Relaxed structures from a DFT study of H at the coincidence interface of Cu(111) with β-Si3N4(0001)

They can include metastable forms and reference structures, such as a clean host or a free molecule. Learned potentials proposed many of the starting structures, and made any amorphous part.

A slab (Cu60HN32Si24), relaxed in r2SCAN with the first 23 atoms held:
117
Lattice="7.5849 0 0 -3.7924 6.5687 0 0 0 37.65" pbc="T T F"
N 2.398 0.211 15.464
N 6.218 1.977 15.464
Si 0.215 2.674 15.516
N 0.006 4.386 15.549
N 2.779 4.402 15.464
Si -1.581 5.061 15.516
Si 1.384 5.423 15.516
Si 2.376 1.151 16.909
Si 5.415 1.488 16.909
N 1.024 2.183 16.947
N 3.798 2.197 16.91
Si 3.604 3.951 16.909
N -2.411 4.607 16.947
N 1.406 6.37 16.947
Cu 0.073 2.856 18.585
Cu -1.353 5.094 18.585
Cu 1.298 5.21 18.585
Cu 3.698 0.677 18.944
Cu 5.165 2.87 18.944
Cu 2.532 3.043 18.944
Cu 1.276 0.68 18.962
Cu 6.373 0.77 18.962
Cu 3.747 5.14 18.962
N 0.006 4.386 6.496
N 2.367 0.26 6.712
N 6.191 1.925 6.712
N 2.837 4.405 6.712
Si -0.025 2.71 6.966
Si 1.473 5.198 6.966
Si -1.431 5.252 6.966
Si 2.403 1.184 8.116
Si 5.373 1.495 8.116
Si 3.619 3.911 8.116
N 3.798 2.197 8.156
N 1.031 2.269 8.218
N -2.34 4.557 8.218
N 1.326 6.333 8.218
N 2.35 0.248 9.64
N 6.21 1.916 9.64
N 0.006 4.386 9.644
N 2.835 4.426 9.64
Si 0.184 2.659 9.695
Si -1.579 5.095 9.695
Si 1.412 5.404 9.695
Si 2.412 1.171 11.1
Si 5.38 1.509 11.1
N 1.013 2.193 11.131
N 3.798 2.197 11.11
Si 3.603 3.911 11.1
N -2.397 4.611 11.131
N 1.402 6.355 11.131
N 2.387 0.226 12.563
N 6.211 1.96 12.563
Si 0.203 2.672 12.588
N 0.006 4.386 12.589
N 2.797 4.404 12.563
Si -1.577 5.073 12.588
Si 1.392 5.414 12.588
Si 2.409 1.169 14.017
Si 5.383 1.508 14.017
N 1.01 2.185 14.038
N 3.798 2.197 14.043
Si 3.603 3.913 14.017
N -2.403 4.617 14.038
N 1.41 6.357 14.038
Cu 0.004 4.386 20.655
Cu -1.216 2.215 20.94
Cu 1.265 2.21 20.926
Cu -2.513 4.383 20.927
Cu 2.493 4.416 20.939
Cu -1.268 6.526 20.938
Cu 1.258 6.567 20.927
Cu 0.004 0.008 20.983
Cu 3.795 2.196 20.958
Cu 0 1.477 23.009
Cu 2.519 1.458 22.984
Cu 5.066 1.47 22.985
Cu -1.253 3.668 22.961
Cu 1.243 3.668 22.956
Cu 3.781 3.67 22.985
Cu -2.53 5.843 23.009
Cu -0.003 5.831 22.959
Cu 2.518 5.848 23.007
Cu 3.789 0.741 25.033
Cu 2.518 2.926 25.032
Cu 5.046 2.933 25.034
Cu 1.254 0.742 25.063
Cu 6.314 0.738 25.064
Cu -0.005 2.938 25.052
Cu -1.267 5.115 25.052
Cu 1.249 5.118 25.051
Cu 3.787 5.122 25.062
Cu 2.522 0.015 27.099
Cu 5.037 0.013 27.106
Cu 7.571 0.013 27.134
Cu 1.254 2.209 27.108
Cu 3.778 2.201 27.125
Cu 6.303 2.209 27.097
Cu -0.015 4.391 27.137
Cu 2.512 4.386 27.096
Cu 5.046 4.386 27.108
Cu -0.021 1.511 29.163
Cu 2.474 1.453 29.159
Cu 5.072 1.455 29.159
Cu -1.271 3.671 29.197
Cu 1.232 3.673 29.201
Cu 3.772 3.701 29.158
Cu -2.515 5.836 29.16
Cu -0.019 5.837 29.197
Cu 2.479 5.833 29.162
Cu 3.773 0.785 31.131
Cu 2.55 2.907 31.131
Cu 4.998 2.907 31.131
Cu 1.238 0.739 31.175
Cu 6.303 0.736 31.178
Cu 3.776 5.123 31.176
H 7.563 0.008 32.122

A slab (Cu60HN32Si24), relaxed in r2SCAN with the first 23 atoms held:
117
Lattice="7.5849 0 0 -3.7924 6.5687 0 0 0 37.65" pbc="T T F"
N 2.398 0.211 15.464
N 6.218 1.977 15.464
Si 0.215 2.674 15.516
N 0.006 4.386 15.549
N 2.779 4.402 15.464
Si -1.581 5.061 15.516
Si 1.384 5.423 15.516
Si 2.376 1.151 16.909
Si 5.415 1.488 16.909
N 1.024 2.183 16.947
N 3.798 2.197 16.91
Si 3.604 3.951 16.909
N -2.411 4.607 16.947
N 1.406 6.37 16.947
Cu 0.073 2.856 18.585
Cu -1.353 5.094 18.585
Cu 1.298 5.21 18.585
Cu 3.698 0.677 18.944
Cu 5.165 2.87 18.944
Cu 2.532 3.043 18.944
Cu 1.276 0.68 18.962
Cu 6.373 0.77 18.962
Cu 3.747 5.14 18.962
N 0.006 4.386 6.497
N 2.367 0.26 6.712
N 6.191 1.925 6.712
N 2.837 4.405 6.712
Si -0.025 2.71 6.966
Si 1.473 5.198 6.966
Si -1.43 5.251 6.967
Si 2.404 1.184 8.116
Si 5.373 1.495 8.116
Si 3.619 3.911 8.116
N 3.798 2.197 8.157
N 1.031 2.269 8.218
N -2.34 4.557 8.218
N 1.327 6.332 8.218
N 2.35 0.248 9.64
N 6.21 1.916 9.64
N 0.006 4.386 9.644
N 2.835 4.426 9.64
Si 0.184 2.659 9.695
Si -1.579 5.095 9.695
Si 1.413 5.404 9.695
Si 2.412 1.17 11.101
Si 5.38 1.509 11.101
N 1.013 2.193 11.132
N 3.798 2.197 11.111
Si 3.603 3.911 11.1
N -2.397 4.611 11.131
N 1.402 6.355 11.132
N 2.387 0.226 12.563
N 6.211 1.96 12.563
Si 0.203 2.672 12.588
N 0.006 4.386 12.589
N 2.797 4.404 12.563
Si -1.577 5.072 12.588
Si 1.392 5.414 12.588
Si 2.409 1.169 14.017
Si 5.383 1.507 14.017
N 1.01 2.185 14.038
N 3.798 2.197 14.043
Si 3.603 3.913 14.017
N -2.403 4.617 14.037
N 1.41 6.357 14.038
Cu 0.006 4.388 20.651
Cu -1.214 2.215 20.939
Cu 1.268 2.209 20.927
Cu -2.511 4.383 20.926
Cu 2.495 4.415 20.94
Cu -1.266 6.53 20.941
Cu 1.259 6.567 20.928
Cu 0.005 0.008 20.981
Cu 3.796 2.196 20.959
Cu 0.004 1.476 23.006
Cu 2.523 1.459 22.995
Cu 5.069 1.472 22.987
Cu -1.248 3.67 22.954
Cu 1.246 3.669 22.957
Cu 3.786 3.668 22.987
Cu -2.525 5.843 23.007
Cu 0 5.83 22.96
Cu 2.522 5.849 23.005
Cu 3.795 0.735 25.038
Cu 2.518 2.932 25.036
Cu 5.059 2.939 25.033
Cu 1.255 5.12 25.049
Cu 1.254 0.74 25.066
Cu 6.32 0.738 25.061
Cu -0.004 2.937 25.05
Cu -1.265 5.112 25.051
Cu 3.793 5.124 25.061
Cu 2.522 0.004 27.097
Cu 5.051 0.011 27.112
Cu 7.573 0.011 27.143
Cu 1.249 2.209 27.106
Cu 3.79 2.205 27.087
Cu 6.312 2.202 27.11
Cu -2.536 4.392 27.121
Cu -0.005 4.394 27.132
Cu 2.52 4.395 27.103
Cu 2.499 1.463 29.103
Cu -0.003 1.506 29.194
Cu 5.049 1.465 29.152
Cu -1.251 3.677 29.179
Cu 1.249 3.67 29.206
Cu 3.774 3.671 29.152
Cu -2.508 5.847 29.193
Cu -0.01 5.845 29.202
Cu 2.483 5.831 29.187
Cu 6.306 0.729 31.13
Cu 5.055 2.936 31.123
Cu 3.771 5.123 31.131
Cu 1.249 0.742 31.179
Cu 3.783 0.806 31.162
Cu 2.575 2.895 31.165
H 2.474 1.433 32.145

A slab (Cu60HN32Si24), relaxed in r2SCAN with the first 23 atoms held:
117
Lattice="7.5849 0 0 -3.7924 6.5687 0 0 0 37.65" pbc="T T F"
N 2.398 0.211 15.464
N 6.218 1.977 15.464
Si 0.215 2.674 15.516
N 0.006 4.386 15.549
N 2.779 4.402 15.464
Si -1.581 5.061 15.516
Si 1.384 5.423 15.516
Si 2.376 1.151 16.909
Si 5.415 1.488 16.909
N 1.024 2.183 16.947
N 3.798 2.197 16.91
Si 3.604 3.951 16.909
N -2.411 4.607 16.947
N 1.406 6.37 16.947
Cu 0.073 2.856 18.585
Cu -1.353 5.094 18.585
Cu 1.298 5.21 18.585
Cu 3.698 0.677 18.944
Cu 5.165 2.87 18.944
Cu 2.532 3.043 18.944
Cu 1.276 0.68 18.962
Cu 6.373 0.77 18.962
Cu 3.747 5.14 18.962
H 0.534 4.54 5.478
N 0.334 5.186 6.231
Si -1.403 5.197 6.65
N 6.157 1.185 6.741
N 1.872 0.276 6.784
Si 1.652 6.079 6.915
N 3.239 5.423 7.029
Si 0.171 0.594 7.157
N 3.692 2.4 7.953
Si 3.74 4.167 8.125
N -2.123 4.475 8.149
Si 2.395 1.227 8.181
Si 5.253 1.631 8.213
N 0.79 1.87 8.249
N 1.039 6.523 8.445
Si 0.136 2.611 9.648
N 2.879 4.536 9.614
N 2.413 0.222 9.651
N 6.103 2.034 9.668
N 0.091 4.329 9.658
Si -1.47 5.056 9.656
Si 1.381 5.445 9.723
Si 2.38 1.159 11.106
Si 5.332 1.529 11.131
N 0.959 2.141 11.107
N 3.75 2.221 11.07
Si 3.621 3.949 11.086
N -2.362 4.614 11.097
N 1.402 6.375 11.174
N 2.389 0.224 12.566
N 6.183 1.987 12.571
Si 0.191 2.668 12.576
N 0.017 4.385 12.588
N 2.812 4.418 12.552
Si -1.568 5.069 12.578
Si 1.398 5.418 12.605
Si 2.402 1.168 14.019
Si 5.376 1.512 14.027
N 1.001 2.181 14.027
N 3.791 2.197 14.035
Si 3.606 3.916 14.015
N -2.399 4.617 14.029
N 1.413 6.361 14.047
Cu 0.005 4.387 20.653
Cu -1.215 2.215 20.94
Cu 1.266 2.21 20.926
Cu -2.511 4.383 20.926
Cu 2.494 4.415 20.94
Cu -1.266 6.528 20.94
Cu 1.258 6.567 20.927
Cu 0.004 0.008 20.981
Cu 3.797 2.197 20.958
Cu 0.002 1.477 23.006
Cu 2.522 1.46 22.987
Cu 5.067 1.471 22.989
Cu -1.251 3.67 22.96
Cu 1.245 3.669 22.956
Cu 3.783 3.669 22.988
Cu -2.527 5.843 23.007
Cu -0.002 5.831 22.959
Cu 2.52 5.85 23.005
Cu 3.792 0.736 25.037
Cu -0.002 2.936 25.05
Cu 2.516 2.93 25.035
Cu 5.053 2.938 25.036
Cu 1.253 5.12 25.049
Cu 1.254 0.742 25.061
Cu 6.319 0.737 25.062
Cu -1.266 5.116 25.051
Cu 3.79 5.125 25.061
Cu 2.519 0.011 27.103
Cu 5.047 0.011 27.11
Cu 7.575 0.013 27.141
Cu -1.272 2.205 27.1
Cu 1.253 2.206 27.111
Cu 3.782 2.202 27.096
Cu -2.535 4.394 27.112
Cu -0.01 4.392 27.124
Cu 2.517 4.394 27.1
Cu 2.497 1.464 29.137
Cu 5.06 1.466 29.137
Cu 3.777 3.684 29.137
Cu -0.016 1.512 29.185
Cu -1.263 3.673 29.186
Cu 1.235 3.675 29.188
Cu -2.511 5.838 29.184
Cu -0.015 5.836 29.186
Cu 2.483 5.834 29.186
Cu 1.248 0.745 31.133
Cu 6.308 0.742 31.135
Cu 3.779 0.786 31.123
Cu 2.554 2.912 31.123
Cu 5.005 2.912 31.122
Cu 3.782 5.126 31.135

A slab (Cu60N32Si24), relaxed in r2SCAN with the first 23 atoms held:
116
Lattice="7.5849 0 0 -3.7924 6.5687 0 0 0 37.65" pbc="T T F"
N 2.398 0.211 15.464
N 6.218 1.977 15.464
Si 0.215 2.674 15.516
N 0.006 4.386 15.549
N 2.779 4.402 15.464
Si -1.581 5.061 15.516
Si 1.384 5.423 15.516
Si 2.376 1.151 16.909
Si 5.415 1.488 16.909
N 1.024 2.183 16.947
N 3.798 2.197 16.91
Si 3.604 3.951 16.909
N -2.411 4.607 16.947
N 1.406 6.37 16.947
Cu 0.073 2.856 18.585
Cu -1.353 5.094 18.585
Cu 1.298 5.21 18.585
Cu 3.698 0.677 18.944
Cu 5.165 2.87 18.944
Cu 2.532 3.043 18.944
Cu 1.276 0.68 18.962
Cu 6.373 0.77 18.962
Cu 3.747 5.14 18.962
N 0.307 5.158 6.264
N 6.13 1.175 6.727
N 1.846 0.296 6.775
Si -1.17 5.361 6.898
Si 1.598 6.03 6.884
N 3.231 5.431 7.025
Si 0.13 0.585 7.146
N 3.694 2.41 7.956
Si 3.744 4.183 8.102
N -2.094 4.489 8.12
Si 2.366 1.274 8.175
Si 5.255 1.612 8.204
N 0.759 1.875 8.248
N 1.08 6.523 8.471
N 2.402 0.23 9.641
Si 0.123 2.618 9.647
N 2.896 4.535 9.612
N 6.087 2.061 9.669
N 0.096 4.339 9.675
Si -1.466 5.059 9.671
Si 1.401 5.447 9.729
Si 2.375 1.161 11.102
Si 5.331 1.531 11.127
N 0.954 2.143 11.106
N 3.746 2.218 11.081
Si 3.622 3.945 11.083
N -2.363 4.615 11.099
N 1.413 6.377 11.184
N 2.386 0.224 12.565
N 6.18 1.992 12.572
Si 0.19 2.669 12.575
N 0.018 4.387 12.597
N 2.813 4.415 12.553
Si -1.566 5.069 12.58
Si 1.401 5.419 12.607
Si 2.401 1.169 14.016
Si 5.376 1.513 14.025
N 1 2.181 14.029
N 3.79 2.197 14.041
Si 3.606 3.915 14.014
N -2.4 4.617 14.032
N 1.414 6.361 14.052
Cu 0.005 4.388 20.654
Cu -1.215 2.216 20.94
Cu 1.266 2.21 20.926
Cu -2.512 4.384 20.926
Cu 2.494 4.416 20.939
Cu -1.267 6.529 20.94
Cu 1.258 6.568 20.928
Cu 0.004 0.009 20.982
Cu 3.797 2.198 20.958
Cu 0.002 1.478 23.006
Cu 2.522 1.461 22.987
Cu 5.067 1.472 22.989
Cu -1.251 3.671 22.959
Cu 1.244 3.67 22.956
Cu 3.783 3.67 22.987
Cu -2.528 5.844 23.007
Cu -0.002 5.833 22.959
Cu 2.52 5.851 23.005
Cu 3.791 0.738 25.037
Cu -0.003 2.938 25.049
Cu 2.515 2.932 25.035
Cu 5.053 2.939 25.036
Cu 1.252 5.122 25.049
Cu 1.254 0.743 25.061
Cu 6.318 0.739 25.062
Cu -1.266 5.118 25.051
Cu 3.79 5.127 25.061
Cu 2.519 0.013 27.103
Cu 5.046 0.013 27.11
Cu 7.574 0.015 27.141
Cu -1.272 2.207 27.1
Cu 1.252 2.208 27.111
Cu 3.781 2.204 27.096
Cu -2.535 4.396 27.112
Cu -0.011 4.394 27.124
Cu 2.516 4.396 27.1
Cu 2.497 1.467 29.137
Cu 5.059 1.469 29.137
Cu 3.776 3.687 29.137
Cu -0.016 1.514 29.184
Cu -1.264 3.676 29.186
Cu 1.234 3.678 29.188
Cu -2.513 5.841 29.184
Cu -0.016 5.838 29.186
Cu 2.482 5.837 29.187
Cu 1.247 0.748 31.134
Cu 6.307 0.745 31.136
Cu 3.779 0.789 31.123
Cu 2.552 2.914 31.124
Cu 5.004 2.914 31.123
Cu 3.78 5.129 31.135

A slab (Cu59HN32Si24), relaxed in r2SCAN with the first 23 atoms held:
116
Lattice="7.5849 0 0 -3.7924 6.5687 0 0 0 37.65" pbc="T T F"
N 2.398 0.211 15.464
N 6.218 1.977 15.464
Si 0.215 2.674 15.516
N 0.006 4.386 15.549
N 2.779 4.402 15.464
Si -1.581 5.061 15.516
Si 1.384 5.423 15.516
Si 2.376 1.151 16.909
Si 5.415 1.488 16.909
N 1.024 2.183 16.947
N 3.798 2.197 16.91
Si 3.604 3.951 16.909
N -2.411 4.607 16.947
N 1.406 6.37 16.947
Cu 0.073 2.856 18.585
Cu -1.353 5.094 18.585
Cu 1.298 5.21 18.585
Cu 3.698 0.677 18.944
Cu 5.165 2.87 18.944
Cu 2.532 3.043 18.944
Cu 1.276 0.68 18.962
Cu 6.373 0.77 18.962
Cu 3.747 5.14 18.962
N 0.006 4.386 6.496
N 2.366 0.26 6.711
N 6.191 1.925 6.711
N 2.837 4.405 6.711
Si -0.025 2.71 6.966
Si 1.473 5.198 6.966
Si -1.431 5.251 6.966
Si 2.403 1.184 8.115
Si 5.373 1.495 8.115
Si 3.619 3.911 8.115
N 3.798 2.197 8.155
N 1.031 2.269 8.217
N -2.34 4.557 8.217
N 1.326 6.332 8.217
N 2.35 0.248 9.639
N 6.21 1.916 9.64
N 0.006 4.386 9.644
N 2.835 4.425 9.639
Si 0.184 2.659 9.694
Si -1.579 5.095 9.694
Si 1.412 5.404 9.694
Si 2.412 1.171 11.1
Si 5.38 1.509 11.1
N 1.013 2.193 11.131
N 3.798 2.197 11.11
Si 3.603 3.911 11.1
N -2.397 4.611 11.131
N 1.402 6.355 11.131
N 2.387 0.226 12.563
N 6.211 1.96 12.563
Si 0.203 2.672 12.588
N 0.006 4.386 12.589
N 2.797 4.404 12.563
Si -1.577 5.073 12.588
Si 1.392 5.414 12.588
Si 2.409 1.169 14.017
Si 5.383 1.508 14.017
N 1.01 2.185 14.037
N 3.798 2.197 14.043
Si 3.603 3.913 14.017
N -2.403 4.617 14.037
N 1.41 6.357 14.037
Cu 0.005 4.392 20.652
Cu 5.051 0.003 20.928
Cu -1.215 2.22 20.941
Cu 1.264 2.215 20.927
Cu -2.512 4.386 20.927
Cu 2.494 4.418 20.94
Cu -1.267 6.531 20.941
Cu 0.005 0.012 20.982
Cu 3.798 2.203 20.957
Cu 0.003 1.485 23.007
Cu 2.523 1.469 22.982
Cu 5.068 1.481 22.988
Cu -1.249 3.678 22.961
Cu 1.245 3.678 22.961
Cu 3.784 3.676 22.992
Cu 0 5.838 22.959
Cu -2.527 5.85 23.009
Cu 2.521 5.856 23.005
Cu 3.793 0.749 25.03
Cu 2.516 2.943 25.039
Cu 5.057 2.95 25.041
Cu 1.259 0.757 25.057
Cu 6.317 0.751 25.055
Cu -0.001 2.949 25.058
Cu -1.261 5.128 25.053
Cu 1.253 5.134 25.055
Cu 3.79 5.135 25.065
Cu -0.011 0.035 27.119
Cu 2.524 0.035 27.098
Cu 5.049 0.036 27.12
Cu -1.274 2.215 27.105
Cu 1.258 2.22 27.119
Cu 3.782 2.216 27.091
Cu -2.53 4.412 27.115
Cu -0.011 4.409 27.136
Cu 2.512 4.413 27.105
Cu 3.757 3.694 29.131
Cu -0.01 1.53 29.172
Cu 2.513 1.516 29.163
Cu 5.043 1.511 29.163
Cu -1.274 3.68 29.199
Cu 1.25 3.687 29.185
Cu -2.514 5.864 29.154
Cu -0.014 5.851 29.177
Cu 2.506 5.851 29.189
Cu 1.25 0.73 31.091
Cu 3.764 0.768 31.098
Cu 6.305 0.781 31.112
Cu 4.9 2.928 31.17
Cu 3.848 5.159 31.165
H 4.344 4.033 32.229

A slab (Cu59HN32Si24), relaxed in r2SCAN with the first 23 atoms held:
116
Lattice="7.5849 0 0 -3.7924 6.5687 0 0 0 37.65" pbc="T T F"
N 2.398 0.211 15.464
N 6.218 1.977 15.464
Si 0.215 2.674 15.516
N 0.006 4.386 15.549
N 2.779 4.402 15.464
Si -1.581 5.061 15.516
Si 1.384 5.423 15.516
Si 2.376 1.151 16.909
Si 5.415 1.488 16.909
N 1.024 2.183 16.947
N 3.798 2.197 16.91
Si 3.604 3.951 16.909
N -2.411 4.607 16.947
N 1.406 6.37 16.947
Cu 0.073 2.856 18.585
Cu -1.353 5.094 18.585
Cu 1.298 5.21 18.585
Cu 3.698 0.677 18.944
Cu 5.165 2.87 18.944
Cu 2.532 3.043 18.944
Cu 1.276 0.68 18.962
Cu 6.373 0.77 18.962
Cu 3.747 5.14 18.962
N 0.006 4.386 6.496
N 2.367 0.26 6.712
N 6.191 1.925 6.712
N 2.837 4.405 6.712
Si -0.025 2.71 6.966
Si 1.473 5.197 6.966
Si -1.43 5.251 6.966
Si 2.404 1.184 8.116
Si 5.373 1.495 8.116
Si 3.619 3.911 8.116
N 3.798 2.197 8.157
N 1.031 2.269 8.218
N -2.34 4.557 8.218
N 1.327 6.332 8.218
N 2.35 0.248 9.64
N 6.21 1.916 9.64
N 0.006 4.386 9.644
N 2.835 4.425 9.64
Si 0.184 2.659 9.695
Si -1.579 5.095 9.695
Si 1.413 5.404 9.695
Si 2.412 1.17 11.1
Si 5.38 1.509 11.1
N 1.013 2.193 11.131
N 3.798 2.197 11.111
Si 3.603 3.911 11.1
N -2.397 4.611 11.131
N 1.402 6.355 11.131
N 2.387 0.226 12.563
N 6.211 1.96 12.563
Si 0.203 2.672 12.588
N 0.006 4.386 12.589
N 2.797 4.404 12.563
Si -1.577 5.072 12.588
Si 1.392 5.414 12.588
Si 2.409 1.169 14.017
Si 5.383 1.508 14.017
N 1.01 2.185 14.038
N 3.798 2.197 14.043
Si 3.603 3.913 14.017
N -2.403 4.617 14.037
N 1.41 6.357 14.038
Cu 0.003 4.389 20.652
Cu 5.05 0.001 20.924
Cu -1.218 2.217 20.942
Cu 1.263 2.213 20.927
Cu -2.513 4.385 20.925
Cu 2.493 4.416 20.94
Cu -1.27 6.531 20.941
Cu 0.004 0.011 20.982
Cu 3.797 2.2 20.957
Cu -0.002 1.481 23.005
Cu 2.52 1.468 22.985
Cu 5.063 1.475 22.989
Cu -1.253 3.675 22.962
Cu 1.243 3.673 22.96
Cu 3.783 3.674 22.989
Cu -2.53 5.845 23.009
Cu -0.004 5.835 22.953
Cu 2.517 5.855 23.002
Cu 3.785 0.747 25.035
Cu 2.517 2.938 25.043
Cu 5.048 2.943 25.041
Cu 1.247 5.129 25.044
Cu 6.314 0.748 25.058
Cu 1.25 0.75 25.055
Cu -0.008 2.944 25.052
Cu -1.267 5.128 25.053
Cu 3.78 5.133 25.063
Cu -0.013 0.036 27.127
Cu 2.512 0.038 27.109
Cu 5.041 0.02 27.095
Cu -1.273 2.21 27.112
Cu 1.25 2.213 27.107
Cu 3.773 2.207 27.113
Cu -2.543 4.406 27.101
Cu -0.007 4.397 27.122
Cu 2.505 4.397 27.112
Cu 5.037 1.482 29.14
Cu -2.545 5.891 29.148
Cu -0.015 5.85 29.146
Cu -0.007 1.505 29.242
Cu 2.495 1.504 29.235
Cu -1.276 3.671 29.154
Cu 1.243 3.69 29.232
Cu 3.764 3.673 29.153
Cu 2.504 5.845 29.15
H 1.244 2.257 30.142
Cu 3.835 0.676 31.115
Cu 6.236 0.675 31.117
Cu 5.035 2.919 31.115
Cu -1.32 5.148 31.088
Cu 3.825 5.156 31.088

A slab (Cu60N32Si24), relaxed in r2SCAN with the first 23 atoms held:
116
Lattice="7.5849 0 0 -3.7924 6.5687 0 0 0 37.65" pbc="T T F"
N 2.398 0.211 15.464
N 6.218 1.977 15.464
Si 0.215 2.674 15.516
N 0.006 4.386 15.549
N 2.779 4.402 15.464
Si -1.581 5.061 15.516
Si 1.384 5.423 15.516
Si 2.376 1.151 16.909
Si 5.415 1.488 16.909
N 1.024 2.183 16.947
N 3.798 2.197 16.91
Si 3.604 3.951 16.909
N -2.411 4.607 16.947
N 1.406 6.37 16.947
Cu 0.073 2.856 18.585
Cu -1.353 5.094 18.585
Cu 1.298 5.21 18.585
Cu 3.698 0.677 18.944
Cu 5.165 2.87 18.944
Cu 2.532 3.043 18.944
Cu 1.276 0.68 18.962
Cu 6.373 0.77 18.962
Cu 3.747 5.14 18.962
N 0.006 4.386 6.496
N 2.366 0.26 6.711
N 6.191 1.925 6.712
N 2.837 4.405 6.712
Si -0.025 2.71 6.966
Si 1.473 5.198 6.966
Si -1.43 5.251 6.966
Si 2.403 1.184 8.115
Si 5.373 1.495 8.115
Si 3.619 3.911 8.115
N 3.798 2.197 8.156
N 1.031 2.269 8.217
N -2.34 4.557 8.217
N 1.327 6.332 8.217
N 2.35 0.248 9.64
N 6.21 1.916 9.64
N 0.006 4.386 9.644
N 2.835 4.426 9.64
Si 0.184 2.659 9.694
Si -1.579 5.095 9.694
Si 1.412 5.404 9.694
Si 2.412 1.171 11.1
Si 5.38 1.509 11.1
N 1.013 2.193 11.131
N 3.798 2.197 11.111
Si 3.603 3.911 11.1
N -2.397 4.611 11.131
N 1.402 6.355 11.131
N 2.387 0.226 12.563
N 6.211 1.96 12.563
Si 0.203 2.672 12.588
N 0.006 4.386 12.589
N 2.797 4.404 12.563
Si -1.577 5.072 12.588
Si 1.392 5.414 12.588
Si 2.409 1.169 14.017
Si 5.383 1.508 14.017
N 1.01 2.185 14.037
N 3.798 2.197 14.043
Si 3.603 3.913 14.017
N -2.403 4.617 14.037
N 1.41 6.357 14.037
Cu 0.004 4.388 20.652
Cu 5.05 0 20.927
Cu -1.215 2.216 20.94
Cu 1.265 2.211 20.927
Cu -2.513 4.383 20.927
Cu 2.494 4.417 20.94
Cu -1.267 6.529 20.939
Cu 0.005 0.01 20.982
Cu 3.799 2.199 20.958
Cu 0 1.48 23.008
Cu 2.521 1.464 22.986
Cu 5.068 1.474 22.99
Cu -1.25 3.672 22.959
Cu 1.245 3.671 22.957
Cu 3.781 3.671 22.991
Cu -2.527 5.847 23.007
Cu -0.003 5.833 22.956
Cu 2.52 5.855 23.003
Cu 3.792 0.742 25.03
Cu 2.516 2.932 25.045
Cu 5.055 2.943 25.036
Cu -1.266 5.122 25.049
Cu 1.253 5.125 25.038
Cu 1.255 0.749 25.064
Cu 6.32 0.744 25.068
Cu -0.001 2.94 25.053
Cu 3.791 5.13 25.06
Cu -0.01 0.025 27.138
Cu 2.521 0.021 27.099
Cu 5.044 0.014 27.106
Cu -1.27 2.213 27.111
Cu 1.245 2.209 27.132
Cu 3.786 2.203 27.094
Cu -2.533 4.403 27.113
Cu -0.004 4.399 27.116
Cu 2.512 4.401 27.093
Cu 5.057 1.477 29.137
Cu 3.777 3.675 29.118
Cu 2.484 1.474 29.159
Cu -1.246 3.663 29.174
Cu 1.235 3.675 29.199
Cu -0.004 5.848 29.171
Cu 2.502 5.836 29.169
Cu -2.54 5.902 29.172
Cu -0.003 1.496 29.25
Cu 6.217 0.672 31.12
Cu 3.763 0.759 31.122
Cu 2.6 2.943 31.101
Cu 5.054 2.928 31.148
Cu 3.799 5.115 31.121
Cu -1.315 5.157 31.108
